Relaxed crystal structures

AcAlO3 (Pm-3m), relaxed in HSE06:
{"group": "Pm-3m", "cell": {"a": 3.85}, "sites": [["Al", "1a", 0, 0, 0], ["Ac", "1b", 0.5, 0.5, 0.5], ["O", "3d", 0.5, 0, 0]]}

SrSiO3 (Pm-3m), relaxed in HSE06:
{"group": "Pm-3m", "cell": {"a": 3.649}, "sites": [["Sr", "1a", 0, 0, 0], ["Si", "1b", 0.5, 0.5, 0.5], ["O", "3c", 0, 0.5, 0.5]]}

PbTiO3 (Pm-3m), relaxed in HSE06:
{"group": "Pm-3m", "cell": {"a": 3.923}, "sites": [["Pb", "1a", 0, 0, 0], ["Ti", "1b", 0.5, 0.5, 0.5], ["O", "3c", 0, 0.5, 0.5]]}
